Relaxed surfaces of Hf3Rh4 (R-3)

Miller indices refer to the conventional cell with roughly a = 12.1 Å, c = 5.6 Å. A slab's termination, or an adsorbate's site, needn't be the most stable one. Unless it was free, the lattice is the bulk crystal's, which may come from another functional.

A (3-2-12) slab (24 Hf and 32 Rh atoms), relaxed in r2SCAN:
56
Lattice="7.8839 0 0 2.5951 13.0193 0 0 0 22.4484" pbc="T T F"
Hf 3.776 2.662 7.717
Hf 1.356 6.372 7.693
Hf 0.968 0.654 7.834
Rh 6.811 7.565 7.817
Rh 9.431 9.021 7.843
Hf 6.913 10.389 7.791
Rh 3.721 0.011 7.895
Rh 3.778 5.354 7.859
Rh 4.174 10.898 7.91
Rh 6.571 2.068 8.01
Hf 4.189 8.106 7.994
Rh 9.193 12.033 7.981
Rh 1.245 3.647 8.092
Hf 6.438 4.805 8.205
Hf 5.367 0.682 9.82
Hf 2.467 10.392 9.806
Rh 5.291 6.396 9.948
Rh 2.621 1.739 9.963
Hf 7.812 8.276 9.996
Rh 5.091 3.438 10.062
Hf 2.822 4.804 10.144
Rh 2.624 7.509 10.115
Rh 5.239 9.299 10.126
Hf 5.197 12.041 10.133
Rh 0.107 0.043 10.24
Rh 8.128 5.626 10.162
Hf 8.017 2.721 10.3
Rh 7.689 11.02 10.263
Hf 6.404 4.708 12.148
Rh 6.43 7.386 12.208
Rh 9.327 9.429 12.185
Rh 6.293 1.804 12.286
Hf 3.715 2.626 12.304
Hf 3.935 8.408 12.315
Rh 3.893 11.15 12.322
Rh 6.508 12.94 12.333
Rh 1.446 3.992 12.386
Rh 1.246 1.034 12.5
Rh 3.916 5.691 12.485
Hf 9.204 12.173 12.453
Hf 9.054 6.747 12.628
Hf 6.665 10.057 12.642
Hf 7.983 2.625 14.243
Rh 5.292 3.782 14.357
Rh 7.85 5.361 14.438
Rh 7.823 8.416 14.467
Rh 4.958 9.551 14.538
Hf 4.943 12.343 14.454
Rh 2.76 2.076 14.59
Hf 5.569 6.776 14.615
Rh 2.816 7.418 14.554
Rh 7.585 11.428 14.605
Rh 10.205 12.884 14.632
Hf 2.761 4.768 14.731
Hf 2.219 10.06 14.657
Hf 5.181 1.058 14.755

A (3-2-12) slab with O added as an adsorbate (24 Hf, 1 O and 32 Rh atoms), relaxed in r2SCAN with the first 28 atoms held:
57
Lattice="7.8839 0 0 2.5951 13.0193 0 0 0 22.4484" pbc="T T F"
Hf 1.356 6.372 6.443
Hf 3.776 2.662 6.467
Hf 6.913 10.389 6.541
Rh 3.721 0.011 6.645
Hf 0.968 0.654 6.584
Rh 3.778 5.354 6.609
Rh 6.811 7.565 6.567
Rh 9.431 9.021 6.593
Hf 4.189 8.106 6.744
Rh 4.174 10.898 6.66
Rh 9.193 12.033 6.731
Rh 6.571 2.068 6.76
Rh 1.245 3.647 6.842
Hf 6.438 4.805 6.955
Hf 5.367 0.682 8.57
Hf 2.467 10.392 8.556
Rh 2.621 1.739 8.713
Rh 5.291 6.396 8.698
Hf 7.812 8.276 8.746
Rh 5.091 3.438 8.812
Hf 2.822 4.804 8.894
Rh 8.128 5.626 8.912
Rh 2.624 7.509 8.865
Rh 5.239 9.299 8.876
Hf 5.197 12.041 8.883
Rh 0.107 0.043 8.99
Rh 7.689 11.02 9.013
Hf 8.017 2.721 9.05
Hf 6.411 4.699 10.91
Rh 9.333 9.435 10.92
Rh 6.293 1.843 11.024
Rh 6.437 7.378 10.958
Hf 3.709 2.628 11.069
Rh 1.41 3.96 11.119
Hf 3.949 8.409 11.058
Rh 3.902 11.155 11.062
Rh 6.519 12.954 11.073
Rh 3.913 5.671 11.226
Hf 9.22 12.207 11.223
Rh 1.221 1.002 11.299
Hf 9.068 6.747 11.341
Hf 6.685 10.062 11.397
Hf 7.948 2.608 13.111
Rh 5.206 4.002 13.181
Rh 7.885 5.4 13.151
Rh 7.833 8.387 13.204
Hf 4.979 12.352 13.194
Rh 2.749 2.102 13.345
Rh 2.816 7.426 13.287
Rh 4.967 9.545 13.278
Hf 5.544 6.769 13.362
Hf 2.221 10.032 13.396
Rh 7.589 11.408 13.374
Rh 10.241 12.673 13.443
Hf 2.705 4.793 13.477
Hf 5.2 1.084 13.557
O 6.349 2.489 14.346

A (3-2-12) slab with CO added as an adsorbate (1 C, 24 Hf, 1 O and 32 Rh atoms), relaxed in r2SCAN with the first 28 atoms held:
58
Lattice="7.8839 0 0 2.5951 13.0193 0 0 0 22.4484" pbc="T T F"
Hf 1.356 6.372 6.443
Hf 3.776 2.662 6.467
Hf 6.913 10.389 6.541
Rh 3.721 0.011 6.645
Hf 0.968 0.654 6.584
Rh 3.778 5.354 6.609
Rh 6.811 7.565 6.567
Rh 9.431 9.021 6.593
Hf 4.189 8.106 6.744
Rh 4.174 10.898 6.66
Rh 9.193 12.033 6.731
Rh 6.571 2.068 6.76
Rh 1.245 3.647 6.842
Hf 6.438 4.805 6.955
Hf 5.367 0.682 8.57
Hf 2.467 10.392 8.556
Rh 2.621 1.739 8.713
Rh 5.291 6.396 8.698
Hf 7.812 8.276 8.746
Rh 5.091 3.438 8.812
Hf 2.822 4.804 8.894
Rh 8.128 5.626 8.912
Rh 2.624 7.509 8.865
Rh 5.239 9.299 8.876
Hf 5.197 12.041 8.883
Rh 0.107 0.043 8.99
Rh 7.689 11.02 9.013
Hf 8.017 2.721 9.05
Hf 6.412 4.717 10.883
Rh 6.296 1.805 11.044
Hf 3.728 2.631 11.048
Rh 6.504 7.422 11.018
Rh 9.269 9.387 10.976
Rh 1.459 3.975 11.132
Hf 3.952 8.395 11.055
Rh 3.855 11.131 11.078
Rh 6.501 12.949 11.085
Rh 3.938 5.695 11.24
Hf 9.183 12.168 11.189
Rh 1.235 1.027 11.258
Hf 9.118 6.691 11.323
Hf 6.61 10.119 11.358
Hf 7.974 2.634 12.999
Rh 5.298 3.8 13.105
Rh 7.85 5.391 13.142
Hf 4.905 12.375 13.207
Rh 2.753 2.091 13.33
Rh 2.815 7.424 13.277
Rh 4.952 9.566 13.277
Rh 7.528 11.431 13.346
Hf 5.535 6.735 13.386
Rh 7.788 8.456 13.38
Hf 2.242 10.086 13.402
Rh 10.164 12.885 13.37
Hf 5.166 1.072 13.509
Hf 2.756 4.76 13.49
C 7.777 8.757 15.197
O 7.748 8.898 16.342

A (3-2-12) slab with CO added as an adsorbate (1 C, 24 Hf, 1 O and 32 Rh atoms), relaxed in r2SCAN with the first 28 atoms held:
58
Lattice="7.8839 0 0 2.5951 13.0193 0 0 0 22.4484" pbc="T T F"
Hf 1.356 6.372 6.443
Hf 3.776 2.662 6.467
Hf 6.913 10.389 6.541
Rh 3.721 0.011 6.645
Hf 0.968 0.654 6.584
Rh 3.778 5.354 6.609
Rh 6.811 7.565 6.567
Rh 9.431 9.021 6.593
Hf 4.189 8.106 6.744
Rh 4.174 10.898 6.66
Rh 9.193 12.033 6.731
Rh 6.571 2.068 6.76
Rh 1.245 3.647 6.842
Hf 6.438 4.805 6.955
Hf 5.367 0.682 8.57
Hf 2.467 10.392 8.556
Rh 2.621 1.739 8.713
Rh 5.291 6.396 8.698
Hf 7.812 8.276 8.746
Rh 5.091 3.438 8.812
Hf 2.822 4.804 8.894
Rh 8.128 5.626 8.912
Rh 2.624 7.509 8.865
Rh 5.239 9.299 8.876
Hf 5.197 12.041 8.883
Rh 0.107 0.043 8.99
Rh 7.689 11.02 9.013
Hf 8.017 2.721 9.05
Hf 6.393 4.718 10.877
Rh 6.429 7.398 10.996
Rh 9.297 9.415 11.011
Rh 6.302 1.788 11.052
Hf 3.717 2.631 11.054
Rh 1.448 4.004 11.136
Hf 3.923 8.422 11.054
Rh 3.893 11.156 11.086
Rh 6.521 12.935 11.105
Rh 1.258 1.067 11.242
Rh 3.912 5.702 11.227
Hf 9.191 12.13 11.186
Hf 9.072 6.732 11.328
Hf 6.608 10.102 11.325
Hf 7.962 2.682 12.995
Rh 5.277 3.806 13.098
Rh 7.823 5.437 13.143
Hf 4.919 12.419 13.216
Rh 2.737 2.125 13.348
Rh 2.811 7.461 13.257
Rh 7.705 8.539 13.272
Rh 4.98 9.574 13.298
Rh 10.167 12.964 13.317
Hf 5.49 6.738 13.386
Rh 7.486 11.345 13.424
Hf 5.161 1.069 13.495
Hf 2.721 4.794 13.48
Hf 2.41 10.174 13.54
C 8.143 9.849 14.619
O 9.128 9.9 15.386

A (3-2-12) slab with H added as an adsorbate (1 H, 24 Hf and 32 Rh atoms), relaxed in r2SCAN with the first 28 atoms held:
57
Lattice="7.8839 0 0 2.5951 13.0193 0 0 0 22.4484" pbc="T T F"
Hf 1.356 6.372 6.443
Hf 3.776 2.662 6.467
Hf 6.913 10.389 6.541
Rh 3.721 0.011 6.645
Hf 0.968 0.654 6.584
Rh 3.778 5.354 6.609
Rh 6.811 7.565 6.567
Rh 9.431 9.021 6.593
Hf 4.189 8.106 6.744
Rh 4.174 10.898 6.66
Rh 9.193 12.033 6.731
Rh 6.571 2.068 6.76
Rh 1.245 3.647 6.842
Hf 6.438 4.805 6.955
Hf 5.367 0.682 8.57
Hf 2.467 10.392 8.556
Rh 2.621 1.739 8.713
Rh 5.291 6.396 8.698
Hf 7.812 8.276 8.746
Rh 5.091 3.438 8.812
Hf 2.822 4.804 8.894
Rh 8.128 5.626 8.912
Rh 2.624 7.509 8.865
Rh 5.239 9.299 8.876
Hf 5.197 12.041 8.883
Rh 0.107 0.043 8.99
Rh 7.689 11.02 9.013
Hf 8.017 2.721 9.05
Hf 6.402 4.712 10.898
Rh 9.315 9.422 10.937
Rh 6.297 1.806 11.042
Rh 6.448 7.382 10.965
Hf 3.717 2.632 11.054
Rh 1.446 3.998 11.137
Hf 3.941 8.411 11.063
Rh 3.877 11.156 11.073
Rh 6.51 12.94 11.106
Rh 1.246 1.047 11.249
Rh 3.917 5.693 11.231
Hf 9.185 12.167 11.187
Hf 9.069 6.745 11.364
Hf 6.636 10.071 11.376
Hf 7.976 2.648 12.997
Rh 5.29 3.792 13.106
Rh 7.842 5.394 13.171
Rh 7.736 8.502 13.247
Hf 4.906 12.371 13.213
Rh 2.751 2.102 13.342
Rh 2.823 7.458 13.284
Rh 4.942 9.59 13.298
Hf 5.572 6.823 13.379
Hf 2.192 10.091 13.4
Rh 7.511 11.403 13.393
Rh 10.167 12.916 13.352
Hf 5.164 1.062 13.506
Hf 2.753 4.792 13.475
H 8.067 9.917 14.371

A (3-2-12) slab with H added as an adsorbate (1 H, 24 Hf and 32 Rh atoms), relaxed in r2SCAN with the first 28 atoms held:
57
Lattice="7.8839 0 0 2.5951 13.0193 0 0 0 22.4484" pbc="T T F"
Hf 1.356 6.372 6.443
Hf 3.776 2.662 6.467
Hf 6.913 10.389 6.541
Rh 3.721 0.011 6.645
Hf 0.968 0.654 6.584
Rh 3.778 5.354 6.609
Rh 6.811 7.565 6.567
Rh 9.431 9.021 6.593
Hf 4.189 8.106 6.744
Rh 4.174 10.898 6.66
Rh 9.193 12.033 6.731
Rh 6.571 2.068 6.76
Rh 1.245 3.647 6.842
Hf 6.438 4.805 6.955
Hf 5.367 0.682 8.57
Hf 2.467 10.392 8.556
Rh 2.621 1.739 8.713
Rh 5.291 6.396 8.698
Hf 7.812 8.276 8.746
Rh 5.091 3.438 8.812
Hf 2.822 4.804 8.894
Rh 8.128 5.626 8.912
Rh 2.624 7.509 8.865
Rh 5.239 9.299 8.876
Hf 5.197 12.041 8.883
Rh 0.107 0.043 8.99
Rh 7.689 11.02 9.013
Hf 8.017 2.721 9.05
Hf 6.414 4.714 10.888
Rh 9.332 9.439 10.932
Rh 6.429 7.387 10.963
Rh 6.276 1.832 11.055
Hf 3.695 2.638 11.054
Rh 1.424 4 11.135
Hf 3.939 8.415 11.065
Rh 3.892 11.158 11.074
Rh 6.506 12.95 11.081
Rh 1.246 1.045 11.249
Hf 9.199 12.181 11.192
Rh 3.926 5.666 11.25
Hf 9.058 6.76 11.361
Hf 6.664 10.063 11.393
Hf 7.975 2.631 12.999
Rh 5.249 3.899 13.158
Rh 7.847 5.401 13.17
Rh 7.82 8.429 13.211
Hf 4.934 12.364 13.203
Rh 2.739 2.102 13.34
Rh 2.808 7.446 13.29
Rh 4.956 9.567 13.289
Hf 5.545 6.783 13.369
Hf 2.21 10.077 13.405
Rh 7.58 11.439 13.358
Rh 10.195 12.886 13.371
Hf 5.165 1.064 13.484
Hf 2.72 4.795 13.494
H 6.094 2.927 14.299

A (3-2-12) slab with H added as an adsorbate (1 H, 24 Hf and 32 Rh atoms), relaxed in r2SCAN with the first 28 atoms held:
57
Lattice="7.8839 0 0 2.5951 13.0193 0 0 0 22.4484" pbc="T T F"
Hf 1.356 6.372 6.443
Hf 3.776 2.662 6.467
Hf 6.913 10.389 6.541
Rh 3.721 0.011 6.645
Hf 0.968 0.654 6.584
Rh 3.778 5.354 6.609
Rh 6.811 7.565 6.567
Rh 9.431 9.021 6.593
Hf 4.189 8.106 6.744
Rh 4.174 10.898 6.66
Rh 9.193 12.033 6.731
Rh 6.571 2.068 6.76
Rh 1.245 3.647 6.842
Hf 6.438 4.805 6.955
Hf 5.367 0.682 8.57
Hf 2.467 10.392 8.556
Rh 2.621 1.739 8.713
Rh 5.291 6.396 8.698
Hf 7.812 8.276 8.746
Rh 5.091 3.438 8.812
Hf 2.822 4.804 8.894
Rh 8.128 5.626 8.912
Rh 2.624 7.509 8.865
Rh 5.239 9.299 8.876
Hf 5.197 12.041 8.883
Rh 0.107 0.043 8.99
Rh 7.689 11.02 9.013
Hf 8.017 2.721 9.05
Hf 6.405 4.719 10.897
Rh 9.318 9.428 10.939
Rh 6.434 7.392 10.955
Rh 6.323 1.763 11.104
Hf 3.729 2.643 11.055
Rh 1.455 4.022 11.139
Hf 3.93 8.427 11.064
Rh 3.866 11.176 11.083
Rh 6.492 12.957 11.067
Rh 1.275 1.092 11.223
Rh 3.922 5.716 11.233
Hf 9.144 12.126 11.154
Hf 9.057 6.761 11.375
Hf 6.639 10.057 11.382
Hf 7.996 2.704 13.007
Rh 5.304 3.826 13.114
Rh 7.868 5.409 13.203
Rh 7.819 8.469 13.219
Hf 4.931 12.387 13.187
Rh 7.554 0.017 13.298
Rh 2.757 2.127 13.341
Rh 2.818 7.468 13.295
Rh 4.953 9.582 13.284
Rh 7.551 11.44 13.331
Hf 5.578 6.814 13.368
Hf 2.22 10.106 13.41
Hf 5.165 1.095 13.523
Hf 2.777 4.811 13.481
H 2.927 11.997 14.471

A (3-2-12) slab with H2O added as an adsorbate (2 H, 24 Hf, 1 O and 32 Rh atoms), relaxed in r2SCAN with the first 28 atoms held:
59
Lattice="7.8839 0 0 2.5951 13.0193 0 0 0 22.4484" pbc="T T F"
Hf 1.356 6.372 6.443
Hf 3.776 2.662 6.467
Hf 6.913 10.389 6.541
Rh 3.721 0.011 6.645
Hf 0.968 0.654 6.584
Rh 3.778 5.354 6.609
Rh 6.811 7.565 6.567
Rh 9.431 9.021 6.593
Hf 4.189 8.106 6.744
Rh 4.174 10.898 6.66
Rh 9.193 12.033 6.731
Rh 6.571 2.068 6.76
Rh 1.245 3.647 6.842
Hf 6.438 4.805 6.955
Hf 5.367 0.682 8.57
Hf 2.467 10.392 8.556
Rh 2.621 1.739 8.713
Rh 5.291 6.396 8.698
Hf 7.812 8.276 8.746
Rh 5.091 3.438 8.812
Hf 2.822 4.804 8.894
Rh 8.128 5.626 8.912
Rh 2.624 7.509 8.865
Rh 5.239 9.299 8.876
Hf 5.197 12.041 8.883
Rh 0.107 0.043 8.99
Rh 7.689 11.02 9.013
Hf 8.017 2.721 9.05
Hf 6.403 4.712 10.895
Rh 9.325 9.438 10.935
Rh 6.3 1.819 11.026
Rh 6.428 7.392 10.957
Hf 3.725 2.621 11.063
Rh 1.448 3.997 11.13
Hf 3.934 8.413 11.065
Rh 3.883 11.154 11.073
Rh 6.515 12.951 11.058
Rh 1.26 1.037 11.238
Rh 3.919 5.697 11.232
Hf 9.191 12.198 11.212
Hf 9.052 6.756 11.38
Hf 6.668 10.062 11.389
Hf 7.976 2.624 12.965
Rh 5.297 3.78 13.11
Rh 7.841 5.361 13.185
Rh 7.824 8.423 13.217
Hf 4.954 12.351 13.183
Rh 2.76 2.083 13.343
Rh 2.819 7.432 13.302
Rh 4.963 9.561 13.286
Rh 7.601 11.44 13.341
Hf 5.574 6.785 13.366
Hf 2.229 10.078 13.405
Rh 10.227 12.895 13.382
Hf 2.762 4.778 13.468
Hf 5.181 1.076 13.655
O 5.443 1.248 15.879
H 6.316 0.857 16.055
H 5.493 2.191 16.102

A (3-2-12) slab with NH3 added as an adsorbate (3 H, 24 Hf, 1 N and 32 Rh atoms), relaxed in r2SCAN with the first 28 atoms held:
60
Lattice="7.8839 0 0 2.5951 13.0193 0 0 0 22.4484" pbc="T T F"
Hf 1.356 6.372 6.443
Hf 3.776 2.662 6.467
Hf 6.913 10.389 6.541
Rh 3.721 0.011 6.645
Hf 0.968 0.654 6.584
Rh 3.778 5.354 6.609
Rh 6.811 7.565 6.567
Rh 9.431 9.021 6.593
Hf 4.189 8.106 6.744
Rh 4.174 10.898 6.66
Rh 9.193 12.033 6.731
Rh 6.571 2.068 6.76
Rh 1.245 3.647 6.842
Hf 6.438 4.805 6.955
Hf 5.367 0.682 8.57
Hf 2.467 10.392 8.556
Rh 2.621 1.739 8.713
Rh 5.291 6.396 8.698
Hf 7.812 8.276 8.746
Rh 5.091 3.438 8.812
Hf 2.822 4.804 8.894
Rh 8.128 5.626 8.912
Rh 2.624 7.509 8.865
Rh 5.239 9.299 8.876
Hf 5.197 12.041 8.883
Rh 0.107 0.043 8.99
Rh 7.689 11.02 9.013
Hf 8.017 2.721 9.05
Hf 6.403 4.712 10.896
Rh 9.321 9.437 10.933
Rh 6.306 1.824 11.019
Rh 6.429 7.392 10.957
Hf 3.728 2.618 11.064
Rh 1.449 3.991 11.132
Hf 3.933 8.413 11.066
Rh 3.881 11.15 11.066
Rh 6.519 12.952 11.056
Rh 1.253 1.033 11.242
Rh 3.918 5.698 11.231
Hf 9.196 12.205 11.218
Hf 9.052 6.754 11.381
Hf 6.668 10.064 11.39
Hf 7.972 2.621 12.976
Rh 5.297 3.778 13.106
Rh 7.839 5.36 13.184
Rh 7.82 8.428 13.219
Hf 4.951 12.353 13.173
Rh 2.751 2.084 13.344
Rh 2.817 7.431 13.303
Rh 4.962 9.565 13.289
Rh 7.594 11.436 13.348
Hf 5.574 6.79 13.364
Hf 2.217 10.075 13.402
Rh 10.218 12.897 13.393
Hf 2.761 4.773 13.466
Hf 5.177 1.077 13.68
N 5.257 1.175 15.982
H 5.78 1.998 16.27
H 5.717 0.351 16.358
H 4.323 1.247 16.374

A (14-50) slab (30 Hf and 40 Rh atoms), relaxed in r2SCAN with the first 14 atoms held:
70
Lattice="5.5398 0 0 1.8466 18.4286 0 0 0 24.5366" pbc="T T F"
Rh 3.905 1.35 12.085
Hf 2.479 4.096 12.106
Hf 4.908 6.515 12.06
Rh 3.482 16.97 12.147
Hf 4.325 14.266 12.222
Rh 1.635 14.655 12.205
Rh 3.905 9.038 12.331
Hf 1.214 9.428 12.315
Rh 2.77 11.847 12.268
Rh 5.54 11.847 12.268
Hf 1.214 1.169 12.43
Rh 2.058 6.724 12.389
Rh 5.328 3.915 12.452
Hf 6.172 17.179 12.477
Hf 6.399 9.29 7.629
Hf 2.909 11.835 7.575
Hf 0.624 0.953 7.664
Rh 5.106 3.758 7.661
Hf 4.906 14.638 7.73
Rh 3.363 1.485 7.753
Rh 2 6.761 7.828
Rh 2.081 14.34 7.826
Rh 3.719 17.011 7.796
Hf 2.234 4.017 7.919
Rh 3.705 9.213 7.928
Rh 5.637 11.885 7.896
Rh 6.483 17.126 7.9
Hf 4.882 6.392 7.962
Hf 4.92 18.339 9.749
Rh 1.797 10.496 9.837
Rh 3.79 13.165 9.814
Hf 2.456 16.004 9.81
Rh 0.837 5.236 9.947
Hf 4.864 2.821 9.978
Rh 3.606 5.211 9.985
Hf 2.74 7.785 10.001
Rh 5.621 8.087 10.003
Rh 0.226 0.21 10.134
Rh 2.005 2.509 10.067
Hf 4.464 10.602 10.141
Hf 6.654 13.092 10.083
Rh 5.289 15.65 10.158
Rh 3.467 5.055 14.403
Rh 5.79 8.044 14.379
Hf 6.616 13.091 14.395
Rh 1.688 2.757 14.469
Hf 4.425 10.602 14.454
Rh 5.459 15.607 14.534
Hf 2.8 15.909 14.536
Rh 2.856 0.03 14.59
Rh 0.087 0.054 14.551
Hf 4.369 2.444 14.558
Hf 3.084 7.69 14.727
Rh 1.75 10.529 14.723
Rh 3.743 13.198 14.699
Hf 0.62 5.355 14.787
Hf 1.46 1.248 16.617
Rh 4.596 6.568 16.637
Rh 5.443 11.809 16.64
Rh 1.834 14.481 16.609
Hf 6.197 17.302 16.575
Rh 1.821 6.683 16.74
Rh 3.459 9.354 16.711
Rh 3.54 16.933 16.709
Rh 5.87 3.781 16.783
Hf 6.174 9.056 16.806
Rh 4.127 1.508 16.875
Hf 3.07 4.312 16.873
Hf 4.68 14.404 16.907
Hf 2.631 11.859 16.961

A (3-2-12) slab (30 Hf and 40 Rh atoms), relaxed in r2SCAN with the first 14 atoms held:
70
Lattice="7.8839 0 0 2.5951 13.0193 0 0 0 24.7161" pbc="T T F"
Hf 3.962 8.2 12.035
Hf 6.332 4.745 12.081
Rh 9.215 9.251 12.084
Rh 6.323 1.914 12.204
Hf 3.668 2.544 12.243
Rh 3.775 10.913 12.267
Rh 1.298 0.92 12.358
Rh 1.415 3.946 12.45
Rh 6.537 7.43 12.358
Hf 9.406 12.315 12.473
Rh 6.751 12.946 12.512
Rh 3.859 5.608 12.632
Hf 6.742 10.114 12.635
Hf 9.112 6.659 12.681
Hf 3.774 2.787 7.671
Hf 1.314 6.424 7.666
Hf 0.983 0.75 7.758
Rh 6.737 7.602 7.798
Rh 9.337 9.099 7.774
Rh 3.673 0.118 7.914
Rh 3.77 5.489 7.918
Hf 6.881 10.514 7.88
Rh 9.105 12.079 7.938
Rh 6.554 2.133 7.987
Hf 4.146 8.235 7.978
Rh 4.138 11.062 8.006
Rh 1.215 3.749 8.071
Hf 6.416 4.876 8.235
Hf 5.343 0.741 9.808
Hf 2.386 10.382 9.787
Rh 2.588 1.87 9.885
Rh 5.044 3.482 10.042
Rh 2.508 7.517 9.951
Hf 7.7 8.266 10.002
Rh 0.068 0.06 10.098
Rh 5.253 6.489 10.061
Rh 5.269 9.43 10.084
Hf 2.803 4.851 10.187
Rh 8.09 5.629 10.221
Hf 8.004 2.751 10.275
Hf 5.163 12.208 10.313
Rh 7.708 11.122 10.351
Hf 7.911 2.652 14.403
Rh 5.366 3.738 14.365
Hf 5.07 12.108 14.441
Rh 4.984 9.23 14.495
Hf 2.387 10.008 14.529
Rh 2.527 1.78 14.619
Rh 7.805 5.429 14.632
Hf 5.374 6.593 14.714
Rh 7.821 8.37 14.655
Rh 8.031 11.377 14.674
Rh 2.683 7.342 14.765
Rh 2.603 12.989 14.831
Hf 5.136 1.099 14.908
Hf 2.804 4.477 14.929
Hf 6.659 9.983 16.481
Rh 3.976 11.11 16.646
Rh 1.053 3.797 16.71
Hf 8.929 6.624 16.738
Rh 6.52 12.726 16.73
Rh 6.806 1.722 16.802
Rh 3.969 2.781 16.778
Hf 6.194 4.345 16.836
Rh 9.304 9.37 16.798
Rh 3.737 5.761 16.942
Rh 6.337 7.257 16.918
Hf 1.612 1.09 16.958
Hf 9.301 12.072 17.045
Hf 3.876 8.435 17.05

A (11-20) slab (12 Hf and 16 Rh atoms), relaxed in r2SCAN:
28
Lattice="5.5398 0 0 1.8466 6.9653 0 0 0 26.5717" pbc="T T F"
Rh 2.46 3.867 7.58
Hf 5.201 3.964 8.01
Rh 5.017 1.378 8.588
Hf 2.176 1.645 8.798
Hf 2.333 5.775 9.259
Rh 5.14 6.131 9.399
Rh 3.614 3.581 10.182
Rh 6.381 3.483 10.286
Hf 4.752 1.202 11.067
Rh 1.871 0.897 11.323
Hf 4.767 5.364 11.863
Rh 1.922 5.594 12.03
Hf 2.599 3.069 12.676
Rh 5.443 2.976 13.001
Rh 3.79 0.507 13.57
Hf 1.094 0.413 13.896
Rh 3.618 4.854 14.542
Hf 6.312 5.084 14.709
Rh 1.822 2.586 15.249
Hf 4.481 2.281 15.505
Rh 2.853 0 16.286
Rh 1.926 6.867 16.389
Rh 5.94 4.317 17.173
Hf 3.207 4.673 17.313
Hf 1.518 1.837 17.773
Rh 4.216 2.105 17.983
Hf 5.879 6.484 18.561
Rh 3.079 6.581 18.992

A (10-10) slab (18 Hf and 24 Rh atoms), relaxed in r2SCAN with the first 16 atoms held:
42
Lattice="5.5398 0 0 0 12.0643 0 0 0 25.2133" pbc="T T F"
Hf 4.908 1.548 10.748
Hf 0.632 4.484 10.983
Rh 3.482 4.241 11.288
Hf 3.061 6.868 11.394
Rh 0.212 7.011 11.757
Rh 2.058 9.295 12.138
Hf 4.908 9.68 12.195
Rh 0.923 0 12.607
Rh 3.693 0 12.607
Hf 2.479 2.384 13.018
Rh 5.328 2.77 13.076
Rh 1.635 5.054 13.456
Hf 4.325 5.197 13.819
Rh 3.905 7.823 13.925
Hf 1.214 7.581 14.231
Hf 2.479 10.516 14.465
Hf 4.38 10.46 7.716
Hf 1.063 0.903 8.025
Rh 1.606 10.421 7.955
Rh 3.818 0.881 8.362
Rh 0.356 3.321 8.707
Hf 3.192 3.656 8.742
Rh 1.913 5.958 9.23
Rh 4.674 5.974 9.3
Hf 0.723 8.311 9.452
Rh 3.611 8.765 9.576
Rh 5.336 11.1 10.029
Hf 2.502 11.221 10.318
Rh 2.049 1.813 10.454
Rh 5.338 10.251 14.759
Hf 4.885 0.843 14.896
Rh 2.051 0.964 15.184
Rh 3.775 3.299 15.637
Hf 1.123 3.753 15.761
Rh 2.713 6.091 15.914
Rh 5.473 6.106 15.983
Hf 4.195 8.408 16.471
Rh 1.491 8.743 16.507
Rh 3.568 11.183 16.851
Hf 0.784 11.161 17.189
Rh 0.241 1.644 17.259
Hf 3.006 1.604 17.497

A (4-3-11) slab (48 Hf and 64 Rh atoms), relaxed in r2SCAN with the first 42 atoms held:
112
Lattice="11.5657 0 0 1.7019 15.6757 0 0 0 25.2708" pbc="T T F"
Rh 2.439 6.096 11.022
Rh 3.29 13.934 11.022
Hf 6.759 0.797 11.053
Hf 7.61 8.635 11.053
Hf 8.995 4.038 11.226
Hf 9.846 11.876 11.226
Rh 4.423 2.13 11.352
Rh 5.273 9.968 11.352
Hf 11.416 0.223 11.477
Hf 12.267 8.06 11.477
Hf 2.086 3.464 11.65
Rh 7.257 6.003 11.681
Hf 2.937 11.301 11.65
Rh 8.108 13.84 11.681
Hf 4.552 7.457 12.058
Hf 5.403 15.294 12.058
Rh 9.126 1.536 12.168
Rh 11.454 5.165 12.204
Rh 9.977 9.374 12.168
Rh 12.305 13.002 12.204
Rh 6.634 3.195 12.635
Rh 7.485 11.033 12.635
Rh 1.814 1.226 13.067
Rh 4.142 4.854 13.102
Rh 2.665 9.064 13.067
Rh 4.993 12.692 13.102
Hf 9.567 6.772 13.213
Hf 10.417 14.61 13.213
Rh 6.01 0.388 13.59
Hf 11.182 2.927 13.621
Rh 6.861 8.226 13.59
Hf 12.033 10.765 13.621
Hf 1.852 6.168 13.793
Hf 2.703 14.006 13.793
Rh 8.845 4.26 13.919
Rh 9.696 12.098 13.919
Hf 4.273 2.353 14.045
Hf 5.123 10.191 14.045
Rh 10.829 0.295 14.249
Hf 6.508 5.594 14.218
Rh 11.68 8.133 14.249
Hf 7.359 13.432 14.218
Rh 10.836 14.56 7.799
Rh 5.991 12.506 8.15
Hf 0.688 2.328 8.202
Rh 5.145 4.708 8.151
Hf 1.503 10.204 8.172
Rh 6.802 0.716 8.34
Rh 7.687 8.516 8.414
Rh 10.635 11.675 8.524
Rh 9.743 3.832 8.638
Hf 3.24 6.576 8.604
Hf 4.113 14.399 8.612
Hf 4.511 2.085 8.721
Hf 5.372 9.928 8.729
Hf 7.685 5.865 8.939
Rh 12.338 7.792 8.945
Hf 8.68 13.773 8.899
Rh 13.228 15.616 8.885
Hf 9.213 1.275 9.084
Rh 2.516 3.915 9.084
Rh 3.363 11.741 9.094
Hf 10.088 9.198 9.16
Hf 12.554 13.135 9.425
Hf 11.751 5.277 9.452
Rh 5.512 7.329 9.639
Rh 7.966 11.034 9.64
Rh 6.373 15.181 9.624
Rh 7.065 3.181 9.655
Rh 2.226 1.088 9.993
Rh 3.085 8.931 9.954
Rh 9.75 6.849 10.421
Rh 11.381 2.686 10.603
Hf 5.094 4.654 10.631
Rh 12.23 10.533 10.572
Hf 5.984 12.495 10.622
Rh 10.669 14.748 10.574
Hf 8.135 1.734 14.649
Hf 9.024 9.574 14.64
Rh 1.889 3.696 14.699
Rh 2.738 11.543 14.668
Rh 5.151 15.156 14.696
Rh 4.368 7.379 14.849
Rh 11.033 5.297 15.317
Rh 11.893 13.14 15.278
Rh 6.152 3.194 15.631
Rh 8.606 6.9 15.631
Rh 7.053 11.048 15.616
Rh 9.447 14.723 15.647
Hf 1.565 1.094 15.846
Hf 2.368 8.952 15.819
Hf 4.03 5.03 16.111
Rh 10.756 2.488 16.177
Rh 11.603 10.313 16.186
Hf 4.905 12.953 16.187
Rh 1.781 6.437 16.325
Hf 6.433 8.364 16.332
Hf 5.438 0.455 16.372
Rh 2.592 14.288 16.385
Hf 8.746 4.3 16.542
Hf 9.607 12.143 16.549
Rh 4.375 10.397 16.633
Rh 3.483 2.554 16.747
Hf 10.879 7.652 16.666
Hf 11.707 15.506 16.659
Rh 6.431 5.713 16.857
Rh 7.316 13.513 16.93
Rh 8.128 1.723 17.121
Hf 1.049 4.025 17.099
Rh 8.973 9.521 17.12
Hf 1.864 11.901 17.068
Rh 4.985 15.344 17.472
